Relaxed surfaces of Zn2Pd4As (P4/mmm)

Miller indices refer to the conventional cell with roughly a = 4.1 Å, c = 6.3 Å. A slab's termination, or an adsorbate's site, needn't be the most stable one. Unless it was free, the lattice is the bulk crystal's, which may come from another functional.

A (001) slab (4 As, 16 Pd and 8 Zn atoms), relaxed in r2SCAN:
28
Lattice="5.6873 0 0 0 5.6873 0 0 0 27.4754" pbc="T T F"
As 2.844 0 7.418
Pd 1.395 1.449 8.749
Pd 4.292 1.449 8.749
Pd 1.395 4.238 8.749
Pd 4.292 4.238 8.749
Zn 0 0 10.417
Zn 2.844 0 10.38
Zn 0 2.844 10.448
Zn 2.844 2.844 10.417
Pd 1.438 1.405 12.195
Pd 4.249 1.405 12.195
Pd 1.438 4.282 12.195
Pd 4.249 4.282 12.195
As 0 2.844 13.69
As 2.844 0 13.785
Pd 1.405 1.438 15.28
Pd 4.282 1.438 15.28
Pd 1.405 4.249 15.28
Pd 4.282 4.249 15.28
Zn 2.844 0 17.027
Zn 0 0 17.059
Zn 0 2.844 17.095
Zn 2.844 2.844 17.059
Pd 1.449 1.395 18.726
Pd 4.238 1.395 18.726
Pd 1.449 4.292 18.726
Pd 4.238 4.292 18.726
As 0 2.844 20.058

A (001) slab (2 As, 8 Pd and 4 Zn atoms), relaxed in r2SCAN with the first 7 atoms held:
14
Lattice="4.0215 0 0 0 4.0215 0 0 0 25.927" pbc="T T F"
Zn 0 0 10.439
Zn 2.011 2.011 10.439
Pd 2.011 0 12.189
Pd 0 2.011 12.189
As 2.011 2.011 13.738
Pd 2.011 0 15.286
Pd 0 2.011 15.286
As 2.011 2.011 7.253
Pd 2.011 0 8.69
Pd 0 2.011 8.69
Zn 0 0 17.037
Zn 2.011 2.011 17.096
Pd 2.011 0 18.641
Pd 0 2.011 18.641

A (112) slab (5 As, 20 Pd and 10 Zn atoms), relaxed in r2SCAN:
35
Lattice="5.6873 0 0 0 8.7106 0 0 0 23.0274" pbc="T T F"
As 0 0.863 7.096
Zn 0 5.201 7.128
Zn 2.844 5.184 7.09
Pd 1.399 3.039 7.352
Pd 4.288 3.039 7.352
Pd 1.363 7.394 7.387
Pd 4.324 7.394 7.387
Pd 1.412 0.913 9.255
Pd 4.276 0.913 9.255
As 2.844 7.555 9.301
Pd 1.42 5.378 9.4
Pd 4.267 5.378 9.4
Zn 0 3.143 9.479
Zn 2.844 3.137 9.467
Pd 1.427 7.718 11.384
Pd 4.26 7.718 11.384
Zn 0 1.284 11.514
Zn 2.844 1.284 11.514
As 0 5.639 11.514
Pd 1.427 3.56 11.644
Pd 4.26 3.56 11.644
Zn 0 8.136 13.549
Pd 1.42 5.901 13.627
Pd 4.267 5.901 13.627
Zn 2.844 8.142 13.56
As 2.844 3.724 13.727
Pd 1.412 1.655 13.772
Pd 4.276 1.655 13.772
Pd 1.363 3.885 15.641
Pd 4.324 3.885 15.641
Pd 1.399 8.239 15.676
Pd 4.288 8.239 15.676
As 0 1.704 15.931
Zn 0 6.077 15.899
Zn 2.844 6.095 15.937

A (113) slab (12 As, 48 Pd and 24 Zn atoms), relaxed in r2SCAN:
84
Lattice="11.1531 0 0 -2.9001 10.9986 0 0 0 24.718" pbc="T T F"
As 0.277 0.071 7.203
Pd 1.736 1.943 7.786
Pd 1.032 4.672 7.836
Pd 0.303 7.446 7.84
Pd -0.432 10.161 7.789
Zn 3.424 3.858 7.885
Zn 1.99 9.335 7.904
Zn 4.12 1.083 7.971
Zn 2.674 6.591 8.001
Pd 6.447 0.286 8.679
Pd 5.738 2.946 8.657
Pd 5.005 5.772 8.669
Pd 4.311 8.436 8.682
As 8.095 2.155 8.767
As 6.674 7.617 8.784
Pd 10.386 1.269 9.139
Pd 8.209 9.526 9.154
Pd 9.716 4.014 9.264
Pd 8.983 6.795 9.285
Zn 1.675 0.442 9.849
Zn 0.21 5.936 9.835
Zn 0.958 3.181 9.868
Zn -0.503 8.704 9.873
Pd 3.468 2.383 10.264
Pd 2.746 5.137 10.276
Pd 2.016 7.89 10.282
Pd 1.289 10.627 10.27
As 5.176 4.302 10.593
As 3.75 9.814 10.592
Pd 8.268 0.731 10.942
Pd 7.525 3.446 10.941
Pd 6.796 6.217 10.966
Pd 6.101 8.931 10.958
Zn 9.98 2.633 11.493
Zn 9.25 5.375 11.499
Zn 8.53 8.134 11.507
Zn 7.804 10.882 11.459
Pd 1.323 1.813 12.066
Pd 0.592 4.562 12.066
Pd -0.144 7.318 12.069
Pd -0.86 10.071 12.07
As 3.693 0.971 12.357
As 2.216 6.468 12.361
Pd 6.053 0.121 12.649
Pd 3.868 8.367 12.648
Pd 5.316 2.878 12.652
Pd 4.585 5.626 12.652
Zn 7.811 2.065 13.219
Zn 7.081 4.807 13.225
Zn 5.631 10.304 13.211
Zn 6.357 7.557 13.259
Pd 10.266 1.222 13.752
Pd 9.536 3.994 13.777
Pd 8.794 6.708 13.776
Pd 8.06 9.507 13.76
As 0.733 3.138 14.125
As -0.742 8.624 14.126
Pd 3.162 2.302 14.442
Pd 1.719 7.812 14.448
Pd 0.992 10.548 14.436
Pd 2.441 5.057 14.454
Zn 4.95 4.259 14.85
Zn 3.511 9.734 14.845
Zn 5.698 1.504 14.883
Zn 4.234 6.998 14.869
Pd 8.078 0.645 15.433
Pd 7.346 3.425 15.454
Pd 6.675 6.171 15.579
Pd 5.952 8.913 15.564
As 7.488 10.821 15.934
Pd 0.904 1.667 16.049
As 8.967 5.285 15.951
Pd -0.538 7.154 16.039
Pd -1.302 10.002 16.036
Pd 0.17 4.493 16.061
Zn 3.234 0.848 16.717
Zn 1.788 6.357 16.747
Zn 2.485 3.582 16.833
Zn 1.019 9.103 16.814
Pd 4.876 2.767 16.882
Pd 4.173 5.496 16.932
Pd 3.44 8.277 16.929
Pd 2.706 10.992 16.878
As 5.631 7.368 17.515
